Relaxed structures: IrPd on amorphous ZrO2

The learned potential PET-MAD made the oxide and the electrode by melting and quenching. DFT then relaxed the atoms toward forces of 0.1 eV/Å.

A periodic stack of oxide and electrode (Ir42O84Pd42Zr42), relaxed in r2SCAN:
210
Lattice="10.5 0 0 0 10.5 0 0 0 26.7562" pbc="T T T"
Zr 10.006 0.385 0.109
Zr 2.545 2.862 0.132
O 1.181 9.605 0.491
Zr 7.734 3.107 0.563
Zr 10.232 5.838 0.559
O 3.732 4.335 0.886
O 3.743 9.467 0.87
O 1.026 1.663 0.989
O 3.977 6.854 1
O 1.18 4.244 1.072
O 6.334 9.865 1.079
O 1.346 6.892 1.216
O 6.569 7.253 1.232
O 3.686 1.586 1.318
O 6.347 4.536 1.645
O 9.055 4.452 1.628
O 6.307 1.939 1.675
O 9.06 9.674 1.656
O 8.973 1.744 1.765
Zr 2.296 0.171 2.004
O 9.333 6.929 2.055
Zr 2.718 5.532 2.189
Zr 4.916 8.441 2.29
Zr 7.534 0.342 2.542
Zr 0.121 2.921 2.554
Zr 7.546 6.077 2.638
Zr 5.735 3.254 3.32
O 3.313 7.328 3.344
Zr 9.815 8.509 3.261
O 1.657 1.767 3.369
O 1.087 9.555 3.35
O 3.658 9.894 3.411
O 1.119 4.722 3.499
O 4.203 4.8 3.587
O 5.901 7.108 3.648
O 6.087 9.685 3.608
O 7.127 1.793 4.027
O 7.061 4.627 4.169
O 8.339 7.359 4.216
O 8.612 9.947 4.243
O 9.9 2.333 4.415
O 4.492 2.207 4.654
O 0.594 7.449 4.65
Zr 2.389 8.567 4.722
Zr 4.645 6.233 5.065
Zr 6.94 8.499 5.109
Zr 4.69 0.223 5.228
Zr 1.115 1.546 5.346
Zr 0.93 5.539 5.291
O 4.536 8.521 5.529
O 2.508 0 5.577
Zr 8.302 1.196 5.645
O 2.74 6.476 5.714
O 9.516 5.158 5.837
O 1.993 3.351 5.938
O 6.691 10.367 6.049
O 5.215 4.537 6.215
Zr 7.572 4.89 6.208
O 6.512 6.758 6.15
O 10.119 0.666 6.432
O 7.701 2.886 6.542
Zr 3.939 3.078 6.645
O 4.491 1.226 7.018
Pd 3.996 8.469 7.641
Pd 1.845 4.645 7.85
Pd 10.042 6.042 7.77
Pd 7.645 7.479 8.044
Pd 0.567 1.456 8.34
Pd 8.178 2.746 8.613
Pd 6.187 4.78 8.647
Pd 8.865 10.158 8.606
Pd 3.278 0.406 8.677
Ir 1.722 7.247 8.727
Pd 4.025 6.074 8.833
Pd 5.92 9.823 9.03
Pd 5.21 2.428 9.253
Ir 1.111 9.56 9.392
Ir 2.513 2.785 9.585
Ir 0.034 3.771 9.623
Ir 8.399 5.397 9.746
Pd 9.731 7.717 9.758
Ir 6.112 7.343 10.179
Ir 3.605 8.684 10.201
Ir 2.069 5.159 10.434
Ir 7.256 1.099 10.52
Ir 7.775 9.201 10.779
Pd 9.881 0.816 10.91
Ir 8.48 3.294 11.118
Pd 2.054 0.679 11.153
Ir 1.491 7.698 11.182
Pd 4.667 0.66 11.279
Ir 4.149 3.717 11.316
Ir 6.4 5.002 11.451
Ir 4.128 6.372 11.532
Ir 10.242 5.477 11.684
Ir 8.141 6.93 11.862
Pd 0.812 2.951 12.009
Ir 6.204 2.546 12.319
Pd 5.213 8.753 12.331
Ir 10.048 9.004 12.307
Pd 2.482 9.318 13.015
Pd 7.171 10.457 12.967
Pd 2.417 4.791 13.106
Pd 3.135 2.129 13.301
Ir 0.543 0.693 13.398
Pd 8.866 2.117 13.385
Ir 0.972 6.943 13.543
Ir 6.257 6.671 13.578
Pd 7.638 4.404 13.938
Ir 3.716 7.096 13.908
Pd 4.939 4.307 14.059
Ir 10.305 4.493 14.064
Ir 8.557 7.923 14.115
Pd 4.553 0.036 14.333
Ir 6.457 1.926 14.723
Ir 0.278 9.104 14.863
Pd 6.363 8.771 15.244
Pd 8.448 0.073 15.29
Ir 1.848 3.496 15.359
Ir 2.086 0.823 15.473
Ir 10.28 2.023 15.611
Ir 10.188 6.463 15.716
Pd 2.81 8.805 15.693
Ir 4.183 2.244 15.823
Ir 2.245 6.177 15.772
Pd 7.552 6.331 16.011
Ir 4.962 6.384 16.067
Pd 9.068 4.185 16.388
Ir 6.232 3.983 16.49
Ir 9.032 8.486 16.767
Ir 5.757 0.493 16.866
Ir 7.835 2.016 16.916
Ir 3.629 4.415 17.008
Ir 0.128 10.471 17.088
Ir 4.926 8.771 17.366
Pd 0.971 7.926 17.527
Pd 0.979 4.662 17.57
Pd 2.293 2.275 17.884
Ir 3.316 6.957 18.016
Pd 2.675 10.124 17.975
Pd 10.098 2.288 18.32
Pd 9.343 6.26 18.277
Pd 7.051 7.734 18.303
Pd 8.073 10.28 18.301
Pd 5.075 2.527 18.403
Pd 5.496 5.497 18.589
Pd 7.71 3.955 18.699
O 2.504 0.236 20.045
O 2.957 7.218 19.985
O 10.261 6.61 20.198
O 2.061 4.274 20.519
O 5.177 9.903 20.499
O 7.313 0.864 20.565
O 0.006 2.481 20.58
Zr 7.107 9.191 20.618
Zr 2.054 2.067 20.66
O 8.605 4.251 20.715
O 5.19 5.068 20.772
O 6.944 7.247 20.873
Zr 3.374 9.049 20.895
Zr 0.155 4.782 21.06
Zr 8.541 2.207 21.297
Zr 3.425 5.707 21.375
Zr 7.049 5.387 21.488
O 3.874 2.29 21.559
O 8.908 9.175 21.625
Zr 5.504 1.098 21.821
Zr 10.395 7.8 21.81
O 1.527 9.065 21.863
O 6.763 2.914 22.087
O 1.366 6.269 22.296
O 4.162 7.496 22.326
O 9.151 6.255 22.628
O 6.548 9.881 22.724
O 3.847 10.138 22.741
O 1.746 1.499 22.847
O 0.322 3.914 22.872
O 9.064 1.223 23.027
O 3.193 4.547 23.097
O 6.612 5.378 23.421
O 5.231 1.829 23.708
Zr 3.353 2.592 23.718
Zr 8.559 9.72 23.689
Zr 1.69 10.029 23.68
O 10.385 8.783 23.769
Zr 5.02 8.666 23.852
O 8.509 3.689 24.012
Zr 1.522 5.301 24.12
Zr 6.492 3.396 24.237
O 7.474 8.02 24.231
Zr 10.205 2.531 24.292
Zr 8.392 5.937 24.497
O 2.946 8.937 24.818
O 0.426 0.611 24.985
O 1.714 3.336 25.011
O 4.716 4.082 25.185
O 10.274 5.296 25.29
O 5.652 9.847 25.386
O 2.388 6.389 25.478
O 5.425 7.231 25.513
O 3.474 1.515 25.554
O 8.476 9.997 25.746
O 6.607 2.077 25.922
O 7.179 4.725 25.962
O 9.375 2.361 26.152
O 8.708 7.007 26.27
Zr 7.13 8.431 26.337
Zr 5.232 5.468 26.581
Zr 5.167 0.817 26.703
Zr 2.554 8.049 26.651

A periodic stack of oxide and electrode (Ir42O84Pd42Zr42), relaxed in r2SCAN:
210
Lattice="10.5 0 0 0 10.5 0 0 0 27.0012" pbc="T T T"
Zr 6.81 8.467 0.092
Zr 4.306 0.026 0.264
Zr 8.142 1.838 0.391
Zr 3.927 3.42 0.659
O 7.219 10.497 0.834
O 7.751 3.868 0.974
O 2.088 2.628 1.111
O 0.015 4.988 1.08
O 10.03 2.501 1.235
O 6.226 6.667 1.165
Zr 9.962 6.921 1.197
O 5.093 8.946 1.301
O 2.486 10.399 1.284
O 8.38 8.328 1.517
O 4.839 1.612 1.611
O 2.752 7.492 1.608
O 0.099 0.013 1.848
O 4.218 4.876 2.02
Zr 4.533 7.132 2.318
O 7.991 1.65 2.549
Zr 8.593 10.066 2.453
Zr 1.155 1.746 2.624
Zr 9.072 3.988 2.565
Zr 1.958 9.001 2.713
O 0.277 7.913 2.836
O 9.041 6.047 2.915
Zr 5.938 1.24 3.384
O 6.902 9.897 3.641
O 0.13 3.139 3.667
O 2.793 2.777 3.758
O 5.925 3.206 3.813
O 3.693 8.575 3.767
O 1.624 0.204 4.011
Zr 4.101 4.381 4.042
O 5.359 6.227 4.129
O 2.697 5.785 4.324
O 9.401 9.668 4.401
O 8.41 4.017 4.501
Zr 9.644 7.272 4.479
O 4.389 0.657 4.745
O 6.941 1.261 5.396
O 7.866 7.642 5.372
O 10.389 5.772 5.512
O 0.972 8.162 5.469
Zr 2.902 1.911 5.595
Zr 3.966 9.297 5.648
Zr 6.933 3.299 5.707
Zr 10.271 3.646 5.672
Zr 7.613 9.872 5.652
Zr 0.427 10.178 5.843
O 0.751 1.761 5.915
O 4.396 3.361 5.86
Zr 6.013 6.838 5.906
Zr 1.931 6.267 6.05
O 5.857 8.998 6.24
O 1.724 4.24 6.338
O 3.87 7.261 6.297
O 2.481 10.439 6.437
O 6.508 5.102 6.609
O 8.725 2.911 6.673
O 9.22 10.042 6.903
Pd 3.836 3.054 7.995
Ir 3.192 0.128 8.367
Pd 1.173 1.814 8.362
Pd 2.947 7.863 8.36
Pd 1.174 4.486 8.467
Pd 4.873 5.614 8.493
Pd 9.287 2.999 8.617
Pd 6.529 3.359 8.645
Pd 9.362 9.146 8.894
Pd 7.218 7.555 9.241
Pd 7.785 0.968 9.411
Ir 5.154 1.147 9.415
Pd 9.002 5.517 9.529
Ir 0.691 6.989 9.46
Ir 1.353 9.421 9.737
Ir 10.29 0.817 10.306
Pd 2.869 5.516 10.323
Pd 2.809 2.844 10.351
Ir 4.765 7.63 10.351
Ir 6.231 9.701 10.477
Ir 0.284 3.417 10.724
Ir 6.315 5.5 10.676
Ir 3.689 9.956 10.72
Ir 8.057 3.366 10.914
Pd 5.33 3.152 10.961
Ir 9.297 7.823 11.122
Pd 2.323 7.753 11.643
Ir 0.465 5.787 11.712
Ir 8.399 10.23 11.814
Ir 6.719 7.574 12.148
Ir 0.397 9.564 12.143
Pd 1.716 1.386 12.24
Ir 8.409 5.574 12.187
Pd 4.398 1.261 12.536
Ir 9.562 1.932 12.531
Ir 4.428 6.27 12.476
Ir 6.981 1.941 12.737
Pd 3.393 3.84 12.821
Ir 6.224 9.915 13.111
Pd 6.212 4.453 13.208
Ir 0.723 3.77 13.374
Pd 3.019 9.59 13.408
Pd 8.777 8.347 13.744
Pd 2.122 6.037 13.813
Ir 8.606 3.727 14.13
Ir 9.986 5.965 14.208
Ir 5.201 7.915 14.255
Ir 8.249 0.539 14.422
Pd 0.402 0.661 14.507
Pd 0.834 8.384 14.489
Pd 2.776 1.822 14.691
Pd 5.22 2.666 14.787
Pd 4.448 5.339 15.034
Pd 7.266 6.19 15.076
Ir 4.861 10.363 15.218
Ir 0.956 3.305 15.786
Ir 3.081 7.578 15.762
Pd 7.195 8.971 15.876
Ir 2.419 10.044 16.048
Ir 9.247 2.107 16.222
Ir 9.421 7.36 16.253
Ir 6.636 1.226 16.427
Ir 7.039 3.723 16.378
Ir 9.46 4.743 16.437
Pd 9.682 9.928 16.452
Ir 1.548 5.654 16.581
Ir 5.346 7.372 16.739
Ir 3.2 3.62 16.995
Ir 3.953 1.301 17.13
Ir 1.108 8.178 17.279
Pd 1.042 1.249 17.511
Ir 5.098 4.989 17.645
Pd 7.562 5.774 18.024
Pd 5.67 9.829 18.024
Ir 3.253 6.91 18.199
Pd 8.255 0.608 18.322
Pd 8.173 8.406 18.445
Pd 0.904 3.809 18.453
Pd 2.962 9.734 18.534
Pd 5.835 2.628 18.602
Pd 10.094 6.351 18.574
Pd 8.667 3.277 18.669
Pd 0.097 9.746 19.025
Pd 5.734 7.307 19.266
O 2.605 6.314 20.101
O 1.618 3.471 20.481
O 3.689 9.663 20.514
O 5.193 3.491 20.552
O 8.611 2.314 20.704
O 10.026 6.667 20.698
O 7.72 8.668 20.741
Zr 8.008 0.124 20.878
O 10.245 0.188 20.992
Zr 0.996 5.382 20.965
Zr 3.685 7.678 21.14
O 6.222 0.993 21.219
Zr 0.093 2.336 21.224
Zr 6.992 3.409 21.481
Zr 4.368 0.46 21.845
Zr 8.493 7.153 21.878
Zr 3.793 4.007 21.95
O 7.549 5.286 22.045
O 4.746 6.15 21.968
O 3.163 2.048 22.114
O 10.156 4.099 22.134
O 2.098 8.216 22.35
O 2.215 5.271 22.574
Zr 0.682 9.797 22.578
O 9.766 8.454 22.86
O 4.696 9.056 22.897
O 5.564 3.892 23.023
O 8.025 0.066 23.087
O 0.194 1.508 23.107
O 6.894 7.766 23.155
O 7.904 2.711 23.313
O 2.548 10.447 23.305
Zr 5.942 6.116 23.715
O 5.109 1.047 23.773
O 9.175 6.336 23.809
Zr 9.133 4.342 23.96
Zr 6.465 9.612 24.043
O 3.384 3.598 24.108
Zr 3.071 8.553 24.293
Zr 2.861 1.639 24.433
O 3.982 6.701 24.434
Zr 9.157 1.097 24.517
O 0.146 9.892 24.648
Zr 5.894 2.762 24.746
Zr 2.332 5.429 24.671
O 7.2 4.69 24.799
O 1.46 7.343 24.776
O 0.475 4.664 24.951
Zr 9.771 7.897 24.985
O 8.02 9.003 25.349
O 7.188 1.47 25.549
O 9.317 2.968 25.618
O 6.225 6.946 25.632
O 1.323 1.725 25.725
O 5.412 9.549 25.773
O 2.784 9.9 25.834
O 4.183 1.815 26.052
O 5.445 3.994 26.405
O 9.476 0.576 26.499
O 2.569 4.509 26.501
O 8.751 6.564 26.543
Zr 0.647 3.535 26.741
Zr 6.974 5.389 26.775
Zr 0.853 10.316 26.756
O 0.231 8.378 26.891

A periodic stack of oxide and electrode (Ir42O84Pd42Zr42), relaxed in r2SCAN:
210
Lattice="10.5 0 0 0 10.5 0 0 0 26.824" pbc="T T T"
Zr 8.094 9.13 0.034
O 8.959 3.98 0.097
Zr 6.384 6.109 0.093
Zr 7.771 2.243 0.217
O 3.846 3.036 0.212
Zr 3.562 8.352 0.179
Zr 1.524 5.317 0.298
O 0.407 0.818 0.526
O 5.894 1.499 0.836
O 4.645 6.648 0.798
O 8.363 0.448 0.9
Zr 1.945 2.16 0.863
O 6.637 4.136 1.05
O 7.922 6.512 1.382
O 2.244 6.994 1.363
O 6.543 8.877 1.367
O 10.457 5.883 1.545
O 3.412 1.031 1.849
O 9.297 8.82 1.82
Zr 4.996 3.284 1.894
O 1.787 3.934 1.901
Zr 8.755 4.745 2.057
Zr 5.386 10.456 2.208
Zr 9.841 0.396 2.318
O 3.891 8.914 2.286
O 8.675 2.432 2.358
Zr 0.518 7.551 2.609
O 0.968 9.555 2.819
O 0.978 1.625 2.862
O 4.221 4.788 2.943
Zr 3.923 6.79 2.944
Zr 7.572 8.027 2.995
O 6.016 6.779 3.181
O 5.506 1.949 3.284
Zr 2.499 0.216 3.523
O 6.993 10.03 3.498
O 9.969 4.224 3.683
O 7.384 4.345 3.714
O 9.409 7.13 3.837
O 2.006 7.063 3.947
Zr 1.374 3.486 4.048
O 2.944 2.168 4.347
O 9.262 0.616 4.386
Zr 8.625 2.744 4.4
O 4.377 10.356 4.413
Zr 6.163 5.565 4.928
O 4.332 6.705 5.033
O 7.341 8.094 5.075
Zr 4.792 2.198 5.241
O 7.029 1.77 5.494
O 0.019 2.471 5.489
O 2.12 4.582 5.469
Zr 7.476 10.144 5.506
O 1.836 10.256 5.485
O 5.214 4.034 5.706
Zr 2.431 6.471 5.928
Zr 9.089 7.252 5.911
O 7.845 5.63 6.028
Zr 0.134 0.516 6.163
O 0.498 6.932 6.29
O 9.294 9.371 6.283
Zr 4.002 9.788 6.366
O 3.986 1.235 6.844
O 5.966 9.789 6.776
O 3.14 8.1 7.064
Pd 6.94 2.406 7.638
Pd 4.7 6.441 7.802
Pd 0.461 2.877 7.96
Pd 0.052 5.832 8.083
Pd 7.557 6.221 8.06
Pd 2.256 0.657 8.246
Pd 9.058 0.953 8.272
Pd 9.33 8.541 8.85
Pd 6.578 10.351 8.813
Pd 2.747 4.59 8.92
Ir 8.539 3.962 9.099
Pd 5.734 4.352 9.123
Pd 3.568 8.706 9.116
Pd 4.432 2.111 9.765
Pd 1.593 7.075 10.017
Pd 6.715 7.965 9.956
Ir 0.434 10.496 9.999
Ir 7.132 2.206 10.245
Ir 1.769 2.307 10.219
Ir 0.251 4.482 10.237
Ir 4.294 6.249 10.323
Ir 8.808 6.232 10.35
Ir 9.683 2.179 10.625
Ir 8.388 10.345 10.715
Pd 2.969 0.053 10.964
Ir 6.503 5.631 11.279
Ir 10.035 8.446 11.376
Ir 4.71 8.563 11.443
Pd 5.758 0.423 11.623
Ir 2.554 4.985 11.605
Ir 3.38 2.523 12.117
Ir 0.25 6.094 12.14
Pd 5.875 3.195 12.294
Pd 8.468 4.027 12.386
Pd 2.068 8.396 12.371
Ir 0.806 3.179 12.487
Ir 8.146 1.403 12.744
Pd 0.187 0.269 12.774
Ir 4.205 6.609 12.924
Ir 8.202 6.78 12.869
Ir 8.211 9.33 13.059
Pd 3.884 10.151 13.42
Ir 6.243 5.422 13.875
Ir 5.962 8.257 13.862
Ir 3.788 4.256 13.967
Ir 10.348 7.907 14.042
Ir 1.904 6.123 14.064
Pd 2.173 1.68 14.282
Ir 9.918 2.382 14.443
Pd 9.875 5.211 14.436
Pd 4.854 1.909 14.482
Pd 7.312 2.988 14.742
Ir 6.993 0.165 14.84
Ir 3.527 7.926 15.004
Pd 1.629 9.729 14.973
Ir 1.528 3.888 15.424
Ir 8.123 7.932 15.379
Pd 9.574 10.28 15.365
Ir 4.771 9.983 15.836
Ir 7.709 5.424 15.946
Ir 5.403 4.312 16.117
Ir 3.292 5.671 16.275
Ir 1.202 7.437 16.265
Pd 5.641 7.469 16.45
Ir 0.624 1.598 16.595
Ir 3.069 1.044 16.733
Ir 9.634 3.927 16.707
Pd 8.296 1.655 16.798
Pd 5.588 1.786 17.152
Ir 9.605 8.423 17.365
Pd 7.208 9.698 17.362
Ir 1.095 5.174 17.568
Pd 3.162 3.409 17.691
Pd 1.458 9.667 17.713
Ir 7.275 3.873 17.938
Pd 3.324 7.667 18.021
Pd 7.633 6.941 18.149
Pd 5.198 5.536 18.321
Pd 4.598 9.946 18.386
Pd 9.683 0.3 18.6
Ir 0.767 7.304 18.839
Pd 0.401 2.777 18.871
Pd 9.415 5.207 18.962
Pd 2.498 1.001 19.299
Zr 6.173 1.313 19.696
O 7.827 0.2 19.902
O 7.376 2.968 19.884
O 5.1 6.524 20.205
O 2.776 4.742 20.455
O 4.724 2.533 20.684
Zr 4.665 4.596 20.824
O 1.046 7.239 20.836
O 7.445 8.055 20.83
O 5.185 10.352 20.89
O 0.063 3.171 21.042
O 0.099 10.078 21.046
Zr 0.972 5.139 21.073
Zr 5.331 8.269 21.08
O 9.2 5.324 21.243
O 2.53 0.208 21.492
Zr 8.444 3.368 21.513
Zr 8.63 9.719 21.455
O 6.722 4.772 21.963
Zr 1.565 8.917 21.974
Zr 0.765 1.446 22.079
O 3.52 8.085 22.092
O 9.036 1.325 22.25
Zr 7.899 6.562 22.248
Zr 4.208 1.283 22.331
O 2.519 2.473 22.471
O 6.312 2.025 22.613
O 9.414 8.036 22.629
O 4.292 4.98 22.879
O 6.019 7.521 22.924
O 1.623 5.207 22.986
O 7.341 9.883 23.032
O 0.859 10.421 23.532
O 8.165 3.43 23.613
Zr 3.313 6.634 23.71
O 1.525 7.737 23.7
O 0.427 2.894 23.766
Zr 5.972 3.881 23.799
Zr 7.713 1.232 23.945
O 4.725 0.132 24.005
O 8.849 5.871 23.962
O 4.228 2.731 24.219
Zr 2.326 3.63 24.237
Zr 10.181 7.353 24.442
Zr 5.92 8.978 24.447
Zr 9.671 3.967 24.984
O 4.25 7.838 25.053
O 6.197 5.179 25.201
O 6.474 2.387 25.328
O 2.824 5.445 25.345
O 9.069 1.846 25.433
O 7.107 10.355 25.497
O 9.72 8.966 25.566
Zr 0.887 10.442 25.562
O 0.15 5.815 25.677
O 7.029 7.74 25.741
O 2.499 1.206 25.75
Zr 4.629 1.374 25.893
O 1.189 3.495 26.127
O 1.818 8.903 26.264
O 4.647 9.981 26.695

A periodic stack of oxide and electrode (Ir42O84Pd42Zr42), relaxed in r2SCAN:
210
Lattice="10.5 0 0 0 10.5 0 0 0 26.731" pbc="T T T"
Zr 3.733 6.991 0.349
Zr 8.767 8.762 0.307
O 2.65 0.201 0.434
Zr 6.927 5.357 0.36
Zr 9.881 3.765 0.462
O 8.588 2.005 0.676
O 1.151 2.47 0.675
O 4.872 8.734 0.667
O 2.018 7.933 0.937
Zr 6.505 2.011 1.086
O 0.057 10.216 1.148
O 0.742 4.94 1.217
O 7.337 7.474 1.164
O 5.14 5.873 1.255
O 9.885 7.564 1.504
O 3.169 3.787 1.596
O 6.256 3.855 1.817
O 8.464 5.05 1.824
O 7.939 9.925 1.783
O 5.278 0.6 1.922
Zr 1.978 9.639 2.097
Zr 1.121 6.541 2.34
Zr 6.043 9.116 2.352
Zr 9.412 0.953 2.467
O 9.923 2.971 2.637
O 3.333 6.628 2.655
Zr 1.592 3.037 2.782
Zr 4.362 4.73 2.919
Zr 8.446 6.988 2.972
O 7.482 1.811 3.084
O 1.252 0.875 3.184
O 3.896 9.4 3.264
Zr 7.791 3.857 3.435
O 1.799 4.854 3.622
O 6.409 7.609 3.625
O 1.521 8.378 3.588
O 3.619 2.627 3.708
O 10.295 6.458 3.828
Zr 4.426 0.845 4.2
O 5.872 4.139 4.186
O 6.292 10.194 4.27
O 8.75 8.455 4.352
O 9.447 0.764 4.471
O 8.063 5.565 4.464
Zr 3.424 7.603 4.551
O 3.874 5.463 4.935
O 1.081 2.856 5.092
Zr 0.946 0.835 5.285
Zr 7.55 1.167 5.272
O 2.93 0.372 5.431
O 8.181 3.196 5.429
Zr 10.278 7.631 5.548
O 5.557 1.904 5.636
Zr 6.955 8.422 5.596
Zr 1.722 4.773 5.673
O 1.901 7.018 5.772
O 4.928 8.113 5.829
Zr 5.003 3.966 6.037
O 0.361 9.514 5.975
O 10.41 5.431 6.399
Zr 8.346 5.027 6.47
O 8.363 7.152 6.499
O 7.563 10.098 6.527
O 6.345 5.14 6.797
O 3.079 3.914 6.869
Pd 3.247 0.41 7.649
Pd 2.321 8.301 7.63
Pd 8.22 1.041 7.941
Pd 5.449 1.889 7.986
Pd 4.997 8.066 7.988
Pd 10.166 9.467 7.964
Pd 0.259 6.703 8.37
Ir 2.956 3.126 8.793
Pd 7.096 6.442 8.904
Pd 7.183 3.601 9.188
Pd 1.185 0.915 9.293
Pd 4.79 4.902 9.288
Pd 2.782 6.593 9.635
Pd 9.568 2.554 9.661
Ir 6.932 9.005 9.67
Ir 1.12 4.558 9.79
Ir 9.209 5.126 9.829
Ir 3.535 9.25 9.787
Ir 1.054 8.697 10.038
Ir 4.002 1.21 10.073
Pd 6.746 1.067 10.213
Ir 9.086 7.757 10.156
Pd 9.203 10.365 10.186
Ir 5.131 7.47 10.64
Ir 2.105 2.674 11.166
Pd 5.355 3.111 11.362
Pd 6.646 5.421 11.37
Ir 2.15 0.058 11.692
Pd 3.616 5.151 11.749
Pd 1.053 6.345 11.834
Pd 5.263 10.095 11.878
Ir 10.338 1.369 11.991
Pd 7.99 2.871 11.976
Ir 3.03 8.099 12.113
Ir 7.278 8.094 12.097
Ir 0.005 3.914 12.152
Ir 8.983 6.102 12.19
Pd 10.394 8.957 12.298
Ir 7.904 0.108 12.495
Ir 3.834 1.795 12.882
Ir 5.152 6.942 13.307
Ir 2.243 3.675 13.529
Ir 6.271 4.273 13.752
Ir 6.287 1.54 13.925
Ir 3.561 10.023 13.899
Ir 0.985 0.487 14.03
Ir 2.726 6.178 14.013
Ir 8.835 4.321 14.195
Ir 10.233 6.872 14.203
Ir 9.014 1.683 14.274
Ir 7.564 6.636 14.331
Ir 1.603 8.448 14.425
Pd 6.264 9.193 14.419
Pd 9.141 9.38 14.494
Ir 4.306 2.978 15.13
Pd 0.932 4.858 15.398
Ir 4.812 5.491 15.444
Ir 3.959 8.024 15.572
Ir 1.772 2.286 15.672
Ir 4.869 0.545 15.905
Pd 7.106 2.976 15.964
Ir 7.565 0.307 16.141
Ir 2.362 10.273 16.156
Ir 9.761 3.132 16.291
Ir 9.191 5.97 16.323
Ir 10.3 0.61 16.404
Ir 8.033 8.271 16.579
Pd 0.106 8.445 16.581
Ir 6.693 6.24 16.928
Pd 2.029 6.795 16.883
Pd 2.862 4.236 17.211
Pd 5.741 8.972 17.363
Pd 5.404 3.935 17.724
Pd 3.469 1.518 17.966
Pd 4.377 6.438 18.009
Pd 6.106 1.338 18.113
Pd 8.102 4.31 18.104
Pd 0.295 5.003 18.138
Pd 0.866 2.268 18.242
Pd 3.265 9.044 18.184
Pd 8.736 1.717 18.393
Pd 0.542 10.081 18.686
Pd 9.579 7.397 18.796
Pd 8.037 9.683 18.753
O 0.757 3.905 19.945
O 3.236 2.24 20.077
O 7.958 5.024 20.204
O 4.021 9.017 20.207
Zr 2.751 4.156 20.346
O 2.119 6.43 20.326
O 4.464 5.233 20.463
O 5.946 7.258 20.555
O 1.327 9.708 20.651
Zr 3.161 0.34 20.781
O 8.665 2.259 20.819
O 7.854 10.329 20.842
Zr 9.57 4.148 20.959
Zr 0.562 7.581 20.996
Zr 9.936 0.34 21.113
Zr 6.163 9.196 21.073
Zr 3.859 7.141 21.15
O 5.365 0.601 21.314
Zr 6.418 5.439 21.337
Zr 6.994 1.687 21.908
O 10.062 6.083 21.884
O 0.639 1.672 21.971
O 6.067 3.533 21.954
O 9.953 9.029 22.13
O 2.36 4.138 22.35
O 4.666 8.541 22.554
O 2.937 0.284 22.68
O 2.262 7.419 22.695
O 7.146 8.487 22.797
O 9.638 3.727 22.96
O 4.833 6.013 22.951
O 8.498 0.671 23.225
O 7.476 5.471 23.21
Zr 1 2.954 23.453
Zr 2.895 9.15 23.759
Zr 8.811 9.113 23.819
O 6.661 2.206 23.882
Zr 9.523 5.629 24.015
Zr 5.998 4.163 24.126
Zr 2.915 5.655 24.061
Zr 5.779 7.809 24.257
O 0.984 4.929 24.387
O 4.046 3.957 24.53
O 9.787 7.523 24.529
O 4.673 9.683 24.78
O 1.378 9.784 24.861
O 2.065 2.055 24.972
O 3.665 7.433 24.979
Zr 8.116 1.583 25.154
O 10.045 2.409 25.294
O 5.981 6.027 25.404
O 7.413 8.484 25.361
O 9.296 10.302 25.589
O 8.944 5.123 25.935
O 6.908 3.52 25.994
Zr 0.786 0.713 26.069
O 6.642 0.646 26.241
O 2.882 5.376 26.17
Zr 3.006 3.3 26.36
Zr 4.594 0.114 26.505
O 4.609 2.186 26.67
